Relaxed crystal structures

Pb3TiO5 (P21), relaxed in r2SCANh:
{"group": "P2_1", "cell": {"a": 5.456, "b": 10.561, "c": 5.64, "beta": 93.64}, "sites": [["Pb", "2a", 0.0249, 0, 0.0091], ["Pb", "2a", 0.0085, 0.2711, 0.5031], ["Pb", "2a", 0.472, 0.5156, 0.5503], ["Ti", "2a", 0.4696, 0.28, 0.0481], ["O", "2a", 0.1464, 0.9537, 0.3912], ["O", "2a", 0.2048, 0.8174, 0.8975], ["O", "2a", 0.3259, 0.3599, 0.7874], ["O", "2a", 0.3161, 0.3471, 0.2966], ["O", "2a", 0.4113, 0.1129, 0.0417]]}

Pb24HfTi7O40 (P1), relaxed in r2SCANh:
{"group": "P1", "cell": {"a": 12.015, "b": 11.994, "c": 11.328, "alpha": 118.24, "beta": 114.42, "gamma": 78.72}, "sites": [["Pb", "1a", 0.4876, 0.007, 0.7518], ["Pb", "1a", 0.014, 0.5068, 0.2545], ["Pb", "1a", 0.4988, 0.7329, 0.3687], ["Pb", "1a", 0.0066, 0.2346, 0.8691], ["Pb", "1a", 0.2648, 0.4896, 0.1538], ["Pb", "1a", 0.238, 0.9947, 0.3395], ["Pb", "1a", 0.4873, 0.0092, 0.2517], ["Pb", "1a", 0.0087, 0.5028, 0.747], ["Pb", "1a", 0.5003, 0.7306, 0.8618], ["Pb", "1a", 0.0057, 0.2356, 0.3692], ["Pb", "1a", 0.2641, 0.4869, 0.6452], ["Pb", "1a", 0.2379, 0.9918, 0.8384], ["Pb", "1a", 0.9872, 0.0061, 0.0014], ["Pb", "1a", 0.515, 0.5039, 0.5027], ["Pb", "1a", 0.9963, 0.7351, 0.6148], ["Pb", "1a", 0.5058, 0.2357, 0.1189], ["Pb", "1a", 0.7656, 0.4897, 0.4015], ["Pb", "1a", 0.7377, 0.992, 0.587], ["Pb", "1a", 0.9886, 0.0063, 0.5013], ["Pb", "1a", 0.5181, 0.5036, 0.0031], ["Pb", "1a", 0.9932, 0.7343, 0.1137], ["Pb", "1a", 0.5066, 0.2362, 0.6206], ["Pb", "1a", 0.7681, 0.4879, 0.9022], ["Pb", "1a", 0.7375, 0.9916, 0.0893], ["Hf", "1a", 0.2638, 0.7267, 0.0149], ["Ti", "1a", 0.2355, 0.2263, 0.2062], ["Ti", "1a", 0.268, 0.7242, 0.5197], ["Ti", "1a", 0.2356, 0.2278, 0.707], ["Ti", "1a", 0.7669, 0.7252, 0.2692], ["Ti", "1a", 0.7364, 0.2264, 0.4563], ["Ti", "1a", 0.7667, 0.7242, 0.7686], ["Ti", "1a", 0.7357, 0.2245, 0.9556], ["O", "1a", 0.4275, 0.0539, 0.9356], ["O", "1a", 0.0755, 0.5549, 0.1203], ["O", "1a", 0.3982, 0.1914, 0.242], ["O", "1a", 0.0909, 0.6854, 0.9406], ["O", "1a", 0.3396, 0.6452, 0.3855], ["O", "1a", 0.1653, 0.1482, 0.7629], ["O", "1a", 0.3466, 0.6571, 0.1527], ["O", "1a", 0.1584, 0.1579, 0.0106], ["O", "1a", 0.2955, 0.9069, 0.118], ["O", "1a", 0.2061, 0.3931, 0.2766], ["O", "1a", 0.428, 0.0558, 0.4364], ["O", "1a", 0.0765, 0.5553, 0.6203], ["O", "1a", 0.3973, 0.1891, 0.7411], ["O", "1a", 0.1058, 0.6869, 0.449], ["O", "1a", 0.3436, 0.6402, 0.8754], ["O", "1a", 0.1641, 0.1502, 0.2644], ["O", "1a", 0.3467, 0.6541, 0.6443], ["O", "1a", 0.1584, 0.1594, 0.5112], ["O", "1a", 0.2974, 0.8912, 0.6167], ["O", "1a", 0.2068, 0.395, 0.7775], ["O", "1a", 0.9274, 0.0546, 0.1851], ["O", "1a", 0.5755, 0.5501, 0.3658], ["O", "1a", 0.898, 0.1873, 0.4898], ["O", "1a", 0.6049, 0.6875, 0.1958], ["O", "1a", 0.8394, 0.6446, 0.6351], ["O", "1a", 0.6644, 0.1457, 0.011], ["O", "1a", 0.8432, 0.6582, 0.398], ["O", "1a", 0.6588, 0.1598, 0.2608], ["O", "1a", 0.7972, 0.8921, 0.3648], ["O", "1a", 0.7088, 0.3937, 0.5283], ["O", "1a", 0.9281, 0.0536, 0.6845], ["O", "1a", 0.5789, 0.5497, 0.866], ["O", "1a", 0.8975, 0.1865, 0.9892], ["O", "1a", 0.6043, 0.6871, 0.6923], ["O", "1a", 0.8385, 0.6443, 0.1352], ["O", "1a", 0.6659, 0.1492, 0.514], ["O", "1a", 0.8387, 0.656, 0.8963], ["O", "1a", 0.658, 0.1577, 0.7603], ["O", "1a", 0.7967, 0.891, 0.8661], ["O", "1a", 0.7077, 0.3917, 0.0287]]}

Pb24Ti7GeO40 (P1), relaxed in r2SCANh:
{"group": "P1", "cell": {"a": 11.93, "b": 11.973, "c": 11.25, "alpha": 118.08, "beta": 114.51, "gamma": 78.75}, "sites": [["Pb", "1a", 0.4876, 0.007, 0.7518], ["Pb", "1a", 0.0124, 0.5056, 0.2562], ["Pb", "1a", 0.4937, 0.7377, 0.3673], ["Pb", "1a", 0.0032, 0.2365, 0.8679], ["Pb", "1a", 0.2636, 0.492, 0.1521], ["Pb", "1a", 0.2352, 0.9886, 0.3362], ["Pb", "1a", 0.4876, 0.0045, 0.2503], ["Pb", "1a", 0.0148, 0.5086, 0.7588], ["Pb", "1a", 0.4952, 0.7384, 0.8715], ["Pb", "1a", 0.0037, 0.2355, 0.3674], ["Pb", "1a", 0.2646, 0.494, 0.658], ["Pb", "1a", 0.2353, 0.9914, 0.8392], ["Pb", "1a", 0.9884, 0.0067, 0.0011], ["Pb", "1a", 0.5113, 0.5082, 0.506], ["Pb", "1a", 0.9952, 0.7359, 0.618], ["Pb", "1a", 0.5037, 0.2355, 0.1186], ["Pb", "1a", 0.7627, 0.4918, 0.4022], ["Pb", "1a", 0.7357, 0.9909, 0.5891], ["Pb", "1a", 0.9878, 0.0075, 0.502], ["Pb", "1a", 0.5107, 0.5072, 0.0066], ["Pb", "1a", 0.9972, 0.736, 0.121], ["Pb", "1a", 0.5029, 0.2347, 0.616], ["Pb", "1a", 0.7616, 0.4927, 0.9024], ["Pb", "1a", 0.736, 0.9911, 0.0875], ["Ge", "1a", 0.2654, 0.7276, 0.0234], ["Ti", "1a", 0.2348, 0.2274, 0.2079], ["Ti", "1a", 0.2645, 0.7276, 0.5214], ["Ti", "1a", 0.2347, 0.2273, 0.7074], ["Ti", "1a", 0.7637, 0.7279, 0.27], ["Ti", "1a", 0.7342, 0.2269, 0.4567], ["Ti", "1a", 0.7654, 0.7278, 0.7709], ["Ti", "1a", 0.735, 0.2281, 0.9571], ["O", "1a", 0.427, 0.0526, 0.9361], ["O", "1a", 0.0717, 0.5514, 0.1167], ["O", "1a", 0.3977, 0.188, 0.243], ["O", "1a", 0.1076, 0.6917, 0.9498], ["O", "1a", 0.3368, 0.647, 0.387], ["O", "1a", 0.162, 0.1463, 0.7603], ["O", "1a", 0.3363, 0.6618, 0.1492], ["O", "1a", 0.1583, 0.1619, 0.0113], ["O", "1a", 0.2909, 0.8907, 0.1144], ["O", "1a", 0.2056, 0.3943, 0.2827], ["O", "1a", 0.4267, 0.0508, 0.4342], ["O", "1a", 0.0722, 0.5524, 0.6162], ["O", "1a", 0.3979, 0.1896, 0.7433], ["O", "1a", 0.1013, 0.6899, 0.4466], ["O", "1a", 0.3354, 0.6513, 0.8939], ["O", "1a", 0.1626, 0.1451, 0.2596], ["O", "1a", 0.3403, 0.6625, 0.6533], ["O", "1a", 0.1581, 0.1617, 0.5113], ["O", "1a", 0.2934, 0.8945, 0.6152], ["O", "1a", 0.2062, 0.3946, 0.7824], ["O", "1a", 0.9276, 0.0517, 0.1855], ["O", "1a", 0.5714, 0.5546, 0.3672], ["O", "1a", 0.8977, 0.1903, 0.4935], ["O", "1a", 0.6001, 0.6909, 0.1974], ["O", "1a", 0.8358, 0.6476, 0.6349], ["O", "1a", 0.6629, 0.1482, 0.0117], ["O", "1a", 0.8411, 0.6604, 0.3988], ["O", "1a", 0.658, 0.1589, 0.2599], ["O", "1a", 0.793, 0.8948, 0.3649], ["O", "1a", 0.7042, 0.3937, 0.5279], ["O", "1a", 0.9269, 0.0529, 0.6861], ["O", "1a", 0.5693, 0.554, 0.8677], ["O", "1a", 0.8981, 0.1905, 0.9933], ["O", "1a", 0.6026, 0.6897, 0.7002], ["O", "1a", 0.8348, 0.6488, 0.1346], ["O", "1a", 0.6619, 0.146, 0.5099], ["O", "1a", 0.8461, 0.6615, 0.9006], ["O", "1a", 0.6581, 0.1607, 0.7604], ["O", "1a", 0.7937, 0.895, 0.8637], ["O", "1a", 0.7065, 0.3954, 0.0287]]}

Pb25Ti7O40 (P1), no spin, relaxed in r2SCANh:
{"group": "P1", "cell": {"a": 12.014, "b": 12.02, "c": 11.323, "alpha": 118.19, "beta": 114.47, "gamma": 78.74}, "sites": [["Pb", "1a", 0.4876, 0.007, 0.7518], ["Pb", "1a", 0.0159, 0.5074, 0.2566], ["Pb", "1a", 0.499, 0.7349, 0.3688], ["Pb", "1a", 0.0079, 0.2358, 0.8697], ["Pb", "1a", 0.2656, 0.4922, 0.1539], ["Pb", "1a", 0.2383, 0.9959, 0.3377], ["Pb", "1a", 0.4915, 0.0135, 0.2546], ["Pb", "1a", 0.0089, 0.5017, 0.7442], ["Pb", "1a", 0.5056, 0.7302, 0.8629], ["Pb", "1a", 0.0066, 0.2355, 0.3689], ["Pb", "1a", 0.2647, 0.486, 0.6425], ["Pb", "1a", 0.2391, 0.9937, 0.8421], ["Pb", "1a", 0.9887, 0.0067, 0.0007], ["Pb", "1a", 0.5155, 0.5051, 0.5024], ["Pb", "1a", 0.9962, 0.7374, 0.6154], ["Pb", "1a", 0.5076, 0.237, 0.119], ["Pb", "1a", 0.7655, 0.4908, 0.4004], ["Pb", "1a", 0.7383, 0.9935, 0.5884], ["Pb", "1a", 0.9892, 0.0068, 0.5021], ["Pb", "1a", 0.5162, 0.5062, 0.0036], ["Pb", "1a", 0.993, 0.7356, 0.1174], ["Pb", "1a", 0.5065, 0.2368, 0.6213], ["Pb", "1a", 0.7698, 0.4875, 0.9042], ["Pb", "1a", 0.739, 0.9925, 0.0882], ["Pb", "1a", 0.2614, 0.7335, 0.011], ["Ti", "1a", 0.2374, 0.2283, 0.2081], ["Ti", "1a", 0.2696, 0.7248, 0.5218], ["Ti", "1a", 0.2356, 0.2263, 0.705], ["Ti", "1a", 0.7666, 0.7263, 0.2697], ["Ti", "1a", 0.737, 0.2265, 0.4556], ["Ti", "1a", 0.769, 0.7242, 0.7695], ["Ti", "1a", 0.7377, 0.2255, 0.9559], ["O", "1a", 0.4285, 0.0557, 0.9368], ["O", "1a", 0.0762, 0.5565, 0.1231], ["O", "1a", 0.4006, 0.1941, 0.2453], ["O", "1a", 0.0823, 0.6867, 0.9385], ["O", "1a", 0.3416, 0.6448, 0.3883], ["O", "1a", 0.1658, 0.1481, 0.7624], ["O", "1a", 0.3462, 0.6562, 0.1557], ["O", "1a", 0.1607, 0.1605, 0.0121], ["O", "1a", 0.2897, 0.9234, 0.1141], ["O", "1a", 0.2071, 0.3943, 0.2796], ["O", "1a", 0.4284, 0.0567, 0.436], ["O", "1a", 0.0807, 0.5607, 0.6265], ["O", "1a", 0.3975, 0.1882, 0.7396], ["O", "1a", 0.1071, 0.6877, 0.4513], ["O", "1a", 0.3549, 0.6309, 0.8766], ["O", "1a", 0.1651, 0.1532, 0.2664], ["O", "1a", 0.3477, 0.6557, 0.6478], ["O", "1a", 0.1582, 0.1564, 0.5089], ["O", "1a", 0.2992, 0.8912, 0.6178], ["O", "1a", 0.2059, 0.3927, 0.7726], ["O", "1a", 0.929, 0.0554, 0.1846], ["O", "1a", 0.5762, 0.5524, 0.3666], ["O", "1a", 0.8985, 0.187, 0.4893], ["O", "1a", 0.6043, 0.6895, 0.1959], ["O", "1a", 0.8409, 0.6435, 0.6353], ["O", "1a", 0.6663, 0.1477, 0.0125], ["O", "1a", 0.8429, 0.6597, 0.3989], ["O", "1a", 0.6586, 0.1586, 0.2599], ["O", "1a", 0.7973, 0.8926, 0.365], ["O", "1a", 0.7094, 0.393, 0.5259], ["O", "1a", 0.9285, 0.0553, 0.6854], ["O", "1a", 0.5809, 0.549, 0.8659], ["O", "1a", 0.8993, 0.1867, 0.9884], ["O", "1a", 0.6063, 0.6871, 0.6938], ["O", "1a", 0.8386, 0.6455, 0.1361], ["O", "1a", 0.6652, 0.149, 0.512], ["O", "1a", 0.8403, 0.6573, 0.8981], ["O", "1a", 0.6591, 0.159, 0.7603], ["O", "1a", 0.7985, 0.8909, 0.8654], ["O", "1a", 0.7119, 0.392, 0.0288]]}

Pb24Ti7SiO40 (P1), relaxed in r2SCANh:
{"group": "P1", "cell": {"a": 11.91, "b": 11.955, "c": 11.217, "alpha": 118.05, "beta": 114.48, "gamma": 78.8}, "sites": [["Pb", "1a", 0.4876, 0.007, 0.7518], ["Pb", "1a", 0.0122, 0.5048, 0.2564], ["Pb", "1a", 0.4914, 0.7385, 0.3654], ["Pb", "1a", 0.0019, 0.2368, 0.8674], ["Pb", "1a", 0.2633, 0.4926, 0.1512], ["Pb", "1a", 0.2341, 0.9859, 0.3351], ["Pb", "1a", 0.4858, 0.0012, 0.2486], ["Pb", "1a", 0.0185, 0.5129, 0.7671], ["Pb", "1a", 0.4927, 0.7409, 0.8758], ["Pb", "1a", 0.0031, 0.236, 0.368], ["Pb", "1a", 0.2656, 0.498, 0.6656], ["Pb", "1a", 0.2343, 0.9908, 0.8388], ["Pb", "1a", 0.9878, 0.0069, 0.0013], ["Pb", "1a", 0.5101, 0.5096, 0.5079], ["Pb", "1a", 0.9949, 0.7364, 0.6191], ["Pb", "1a", 0.5022, 0.2354, 0.1188], ["Pb", "1a", 0.7617, 0.4925, 0.4037], ["Pb", "1a", 0.7348, 0.9901, 0.5895], ["Pb", "1a", 0.9872, 0.0078, 0.502], ["Pb", "1a", 0.5092, 0.5071, 0.008], ["Pb", "1a", 0.9985, 0.7368, 0.1242], ["Pb", "1a", 0.5016, 0.2341, 0.6144], ["Pb", "1a", 0.7592, 0.4945, 0.9019], ["Pb", "1a", 0.7347, 0.9913, 0.0877], ["Si", "1a", 0.268, 0.725, 0.0277], ["Ti", "1a", 0.2342, 0.2271, 0.208], ["Ti", "1a", 0.263, 0.7289, 0.5219], ["Ti", "1a", 0.2345, 0.2271, 0.7083], ["Ti", "1a", 0.7633, 0.728, 0.2704], ["Ti", "1a", 0.7332, 0.2273, 0.4574], ["Ti", "1a", 0.7644, 0.7299, 0.7722], ["Ti", "1a", 0.7344, 0.2289, 0.9575], ["O", "1a", 0.4265, 0.0517, 0.936], ["O", "1a", 0.0709, 0.5504, 0.1153], ["O", "1a", 0.3968, 0.1861, 0.2423], ["O", "1a", 0.1203, 0.6924, 0.9575], ["O", "1a", 0.3349, 0.6484, 0.3867], ["O", "1a", 0.1608, 0.1453, 0.7595], ["O", "1a", 0.3347, 0.6621, 0.1443], ["O", "1a", 0.1575, 0.1626, 0.0111], ["O", "1a", 0.2936, 0.8771, 0.1152], ["O", "1a", 0.2054, 0.3944, 0.2842], ["O", "1a", 0.4259, 0.0489, 0.4336], ["O", "1a", 0.0718, 0.5531, 0.6183], ["O", "1a", 0.3981, 0.1899, 0.7445], ["O", "1a", 0.0998, 0.6908, 0.4458], ["O", "1a", 0.3305, 0.6566, 0.9033], ["O", "1a", 0.1619, 0.1424, 0.2575], ["O", "1a", 0.3378, 0.6662, 0.6569], ["O", "1a", 0.1581, 0.1629, 0.5119], ["O", "1a", 0.2913, 0.8961, 0.6143], ["O", "1a", 0.2064, 0.3946, 0.7862], ["O", "1a", 0.9267, 0.0514, 0.1861], ["O", "1a", 0.5701, 0.5559, 0.3683], ["O", "1a", 0.8972, 0.1915, 0.4948], ["O", "1a", 0.5997, 0.6907, 0.1979], ["O", "1a", 0.8339, 0.6496, 0.6352], ["O", "1a", 0.6617, 0.1489, 0.0117], ["O", "1a", 0.8412, 0.66, 0.3988], ["O", "1a", 0.6577, 0.1595, 0.2602], ["O", "1a", 0.7919, 0.8952, 0.3652], ["O", "1a", 0.7021, 0.3942, 0.5292], ["O", "1a", 0.9261, 0.0524, 0.6864], ["O", "1a", 0.566, 0.5551, 0.8685], ["O", "1a", 0.8979, 0.1911, 0.9944], ["O", "1a", 0.6019, 0.6907, 0.7041], ["O", "1a", 0.8343, 0.6499, 0.1344], ["O", "1a", 0.6607, 0.1448, 0.5091], ["O", "1a", 0.8486, 0.6649, 0.9029], ["O", "1a", 0.6577, 0.1614, 0.7604], ["O", "1a", 0.7916, 0.8975, 0.8631], ["O", "1a", 0.7062, 0.3966, 0.0287]]}

Pb24Ti7SnO40 (P1), relaxed in r2SCANh:
{"group": "P1", "cell": {"a": 11.99, "b": 12, "c": 11.311, "alpha": 118.2, "beta": 114.48, "gamma": 78.73}, "sites": [["Pb", "1a", 0.4876, 0.007, 0.7518], ["Pb", "1a", 0.0143, 0.5066, 0.2558], ["Pb", "1a", 0.4979, 0.7347, 0.3692], ["Pb", "1a", 0.0062, 0.2355, 0.869], ["Pb", "1a", 0.2649, 0.4908, 0.1536], ["Pb", "1a", 0.2373, 0.9937, 0.338], ["Pb", "1a", 0.4887, 0.0094, 0.2522], ["Pb", "1a", 0.01, 0.5034, 0.7482], ["Pb", "1a", 0.5012, 0.7324, 0.8648], ["Pb", "1a", 0.0053, 0.2353, 0.3682], ["Pb", "1a", 0.2643, 0.488, 0.6472], ["Pb", "1a", 0.2376, 0.9924, 0.84], ["Pb", "1a", 0.9884, 0.0064, 0.001], ["Pb", "1a", 0.514, 0.5052, 0.5033], ["Pb", "1a", 0.9958, 0.7358, 0.6157], ["Pb", "1a", 0.5061, 0.236, 0.1189], ["Pb", "1a", 0.7648, 0.4903, 0.401], ["Pb", "1a", 0.7374, 0.9922, 0.588], ["Pb", "1a", 0.9887, 0.0067, 0.5018], ["Pb", "1a", 0.5158, 0.5051, 0.0039], ["Pb", "1a", 0.9941, 0.735, 0.1168], ["Pb", "1a", 0.5058, 0.2359, 0.6195], ["Pb", "1a", 0.7672, 0.4888, 0.903], ["Pb", "1a", 0.7377, 0.9916, 0.0881], ["Sn", "1a", 0.2634, 0.7296, 0.0164], ["Ti", "1a", 0.236, 0.2274, 0.2075], ["Ti", "1a", 0.2679, 0.7249, 0.5212], ["Ti", "1a", 0.2354, 0.2273, 0.7065], ["Ti", "1a", 0.7656, 0.7263, 0.2695], ["Ti", "1a", 0.7361, 0.2263, 0.456], ["Ti", "1a", 0.7674, 0.7248, 0.7694], ["Ti", "1a", 0.7364, 0.2258, 0.9562], ["O", "1a", 0.4278, 0.0541, 0.9361], ["O", "1a", 0.0748, 0.5544, 0.1206], ["O", "1a", 0.399, 0.1914, 0.2437], ["O", "1a", 0.0908, 0.6879, 0.941], ["O", "1a", 0.3404, 0.6446, 0.3878], ["O", "1a", 0.1647, 0.1477, 0.762], ["O", "1a", 0.3432, 0.6579, 0.1551], ["O", "1a", 0.1594, 0.1602, 0.0115], ["O", "1a", 0.2908, 0.9107, 0.1157], ["O", "1a", 0.2063, 0.3939, 0.28], ["O", "1a", 0.4279, 0.0548, 0.4355], ["O", "1a", 0.0764, 0.5557, 0.6202], ["O", "1a", 0.3975, 0.1889, 0.7412], ["O", "1a", 0.1052, 0.6877, 0.4493], ["O", "1a", 0.3462, 0.6396, 0.8803], ["O", "1a", 0.1638, 0.1501, 0.2638], ["O", "1a", 0.3456, 0.6566, 0.6482], ["O", "1a", 0.1583, 0.1593, 0.5105], ["O", "1a", 0.2972, 0.8917, 0.6169], ["O", "1a", 0.2064, 0.3944, 0.7772], ["O", "1a", 0.9282, 0.0537, 0.1848], ["O", "1a", 0.5746, 0.5516, 0.3662], ["O", "1a", 0.8982, 0.1877, 0.4906], ["O", "1a", 0.603, 0.6891, 0.196], ["O", "1a", 0.8391, 0.6447, 0.6349], ["O", "1a", 0.6649, 0.147, 0.0117], ["O", "1a", 0.8422, 0.6593, 0.3984], ["O", "1a", 0.6586, 0.1588, 0.2601], ["O", "1a", 0.7959, 0.8929, 0.3649], ["O", "1a", 0.7081, 0.3932, 0.5272], ["O", "1a", 0.9281, 0.0539, 0.6852], ["O", "1a", 0.5772, 0.5503, 0.8661], ["O", "1a", 0.8984, 0.1877, 0.9901], ["O", "1a", 0.6046, 0.6875, 0.6947], ["O", "1a", 0.8373, 0.6461, 0.1352], ["O", "1a", 0.6645, 0.1481, 0.5121], ["O", "1a", 0.8415, 0.6573, 0.8977], ["O", "1a", 0.6586, 0.1591, 0.7605], ["O", "1a", 0.7968, 0.8916, 0.8652], ["O", "1a", 0.709, 0.3928, 0.029]]}

Pb24ZrTi7O40 (P1), relaxed in r2SCANh:
{"group": "P1", "cell": {"a": 12.021, "b": 11.996, "c": 11.332, "alpha": 118.26, "beta": 114.42, "gamma": 78.72}, "sites": [["Pb", "1a", 0.4876, 0.007, 0.7518], ["Pb", "1a", 0.0141, 0.507, 0.2548], ["Pb", "1a", 0.499, 0.7327, 0.369], ["Pb", "1a", 0.0069, 0.2346, 0.8694], ["Pb", "1a", 0.2648, 0.4898, 0.1541], ["Pb", "1a", 0.2382, 0.9951, 0.3397], ["Pb", "1a", 0.4877, 0.01, 0.2522], ["Pb", "1a", 0.0081, 0.5026, 0.7464], ["Pb", "1a", 0.501, 0.7302, 0.8619], ["Pb", "1a", 0.006, 0.2358, 0.3695], ["Pb", "1a", 0.2641, 0.4866, 0.6446], ["Pb", "1a", 0.2381, 0.992, 0.8385], ["Pb", "1a", 0.987, 0.0062, 0.0015], ["Pb", "1a", 0.5151, 0.5038, 0.5027], ["Pb", "1a", 0.996, 0.7355, 0.6149], ["Pb", "1a", 0.5059, 0.2359, 0.1189], ["Pb", "1a", 0.7656, 0.4896, 0.4015], ["Pb", "1a", 0.7377, 0.9923, 0.587], ["Pb", "1a", 0.9885, 0.0063, 0.5013], ["Pb", "1a", 0.5179, 0.5038, 0.003], ["Pb", "1a", 0.9927, 0.7344, 0.1137], ["Pb", "1a", 0.5066, 0.2364, 0.621], ["Pb", "1a", 0.7685, 0.4875, 0.9025], ["Pb", "1a", 0.7376, 0.9919, 0.0895], ["Zr", "1a", 0.2632, 0.727, 0.0141], ["Ti", "1a", 0.2357, 0.2263, 0.2062], ["Ti", "1a", 0.2681, 0.7243, 0.52], ["Ti", "1a", 0.2357, 0.2278, 0.707], ["Ti", "1a", 0.7668, 0.7252, 0.2694], ["Ti", "1a", 0.7365, 0.2265, 0.4563], ["Ti", "1a", 0.7667, 0.7241, 0.7687], ["Ti", "1a", 0.7358, 0.2245, 0.9556], ["O", "1a", 0.4276, 0.0541, 0.9356], ["O", "1a", 0.0757, 0.5554, 0.1212], ["O", "1a", 0.3983, 0.1919, 0.2422], ["O", "1a", 0.0893, 0.685, 0.9406], ["O", "1a", 0.3398, 0.645, 0.386], ["O", "1a", 0.1655, 0.1484, 0.7631], ["O", "1a", 0.3469, 0.6572, 0.1534], ["O", "1a", 0.1586, 0.1578, 0.0107], ["O", "1a", 0.2958, 0.908, 0.1178], ["O", "1a", 0.2061, 0.3931, 0.2766], ["O", "1a", 0.428, 0.0562, 0.4366], ["O", "1a", 0.0773, 0.5566, 0.6222], ["O", "1a", 0.3973, 0.1892, 0.7411], ["O", "1a", 0.1059, 0.687, 0.4497], ["O", "1a", 0.3453, 0.6385, 0.8752], ["O", "1a", 0.1642, 0.1504, 0.2647], ["O", "1a", 0.3467, 0.6544, 0.6448], ["O", "1a", 0.1585, 0.1592, 0.5111], ["O", "1a", 0.2975, 0.8912, 0.6168], ["O", "1a", 0.2067, 0.395, 0.7772], ["O", "1a", 0.9273, 0.0551, 0.1852], ["O", "1a", 0.5757, 0.5499, 0.3659], ["O", "1a", 0.8979, 0.1871, 0.4895], ["O", "1a", 0.6048, 0.6877, 0.1958], ["O", "1a", 0.8396, 0.6443, 0.6354], ["O", "1a", 0.6644, 0.1456, 0.0109], ["O", "1a", 0.843, 0.6584, 0.3983], ["O", "1a", 0.6587, 0.1601, 0.2609], ["O", "1a", 0.7973, 0.892, 0.3649], ["O", "1a", 0.709, 0.3938, 0.5285], ["O", "1a", 0.9281, 0.0539, 0.6845], ["O", "1a", 0.5796, 0.5493, 0.866], ["O", "1a", 0.8974, 0.1864, 0.9889], ["O", "1a", 0.6043, 0.6872, 0.6921], ["O", "1a", 0.8386, 0.644, 0.1355], ["O", "1a", 0.6658, 0.1493, 0.5139], ["O", "1a", 0.8379, 0.656, 0.8965], ["O", "1a", 0.658, 0.1579, 0.7603], ["O", "1a", 0.7969, 0.8909, 0.8663], ["O", "1a", 0.7079, 0.3916, 0.0288]]}
